Relaxed point defects in In5Al3B8O24 (R-3)

Each is one defect in a periodic cell, named by the atoms that it adds and removes. Nearby atoms may have rearranged, and its site needn't be the most stable one. Unless it was free, the lattice is the bulk crystal's, which may come from another functional.

One O vacancy (Al6B16In10O47), relaxed in r2SCAN:
79
Lattice="4.694 8.1303 0 4.694 -8.1303 0 4.694 2.7101 -9.9334" pbc="T T T"
In 7.052 -1.351 -9.924
In 9.378 2.665 -9.895
O 11.031 0.243 -8.769
O 8.781 -1.577 -8.74
O 8.582 -3.926 -8.62
B 9.373 -2.807 -8.645
O 6.26 0.21 -8.558
O 8.407 1.237 -8.641
B 7.046 1.348 -8.58
B 11.79 1.376 -8.623
O 6.455 2.601 -8.607
O 11.156 2.594 -8.558
O 8.587 4.283 -8.559
O 6.055 5.273 -8.582
O 10.754 5.298 -8.577
O 8.786 6.667 -8.557
O 8.466 9.375 -8.594
B 9.379 5.415 -8.547
Al 7.023 4.033 -7.473
Al 11.721 4.062 -7.459
Al 9.39 8.131 -7.47
In 9.552 -0.215 -7.282
O 7.597 -2.595 -6.359
B 4.674 2.71 -6.354
O 5.475 3.836 -6.351
O 7.993 -5.298 -6.33
B 6.956 -1.381 -6.289
O 5.58 -1.252 -6.296
O 5.251 1.45 -6.322
O 8.006 2.841 -6.32
B 9.378 2.761 -6.284
O 10.168 3.891 -6.301
O 7.542 5.513 -6.291
B 6.997 6.748 -6.301
O 7.711 7.898 -6.317
O 7.717 -0.247 -6.162
O 9.993 1.539 -6.141
In 9.479 -2.592 -5.061
In 7.041 1.357 -4.972
In 9.374 5.423 -4.968
In 7.031 -6.712 -4.938
O 4.074 1.169 -3.775
O 6.359 2.958 -3.783
O 3.701 4.087 -3.828
B 7.032 -3.975 -3.679
O 6.419 -2.746 -3.65
B 4.687 -0.055 -3.652
B 7.11 4.097 -3.651
O 6.293 -5.145 -3.588
O 3.898 -1.179 -3.638
O 8.599 -1.105 -3.62
O 6.06 -0.101 -3.598
B 9.392 0.022 -3.585
O 8.82 1.278 -3.607
O 8.479 3.979 -3.634
O 6.473 5.316 -3.588
O 6.075 8.009 -3.648
Al 4.703 -5.406 -2.476
Al 2.358 -1.351 -2.483
Al 7.044 -1.34 -2.489
In 4.697 2.735 -2.495
O 5.28 -3.958 -1.356
B 4.698 -2.704 -1.378
O 8.027 -2.585 -1.384
O 5.49 -1.573 -1.362
O 2.932 0.111 -1.368
O 7.822 2.481 -1.368
O 5.498 6.614 -1.351
O 5.621 -6.678 -1.341
O 3.321 -2.581 -1.347
O 7.677 0.071 -1.33
B 2.295 1.33 -1.314
B 7.086 1.314 -1.304
B 4.706 5.491 -1.326
O 5.72 1.389 -1.179
O 3.049 2.47 -1.189
O 5.313 4.27 -1.181
In 7.043 -4.06 -0.013
In 0.022 -0.02 -0.001
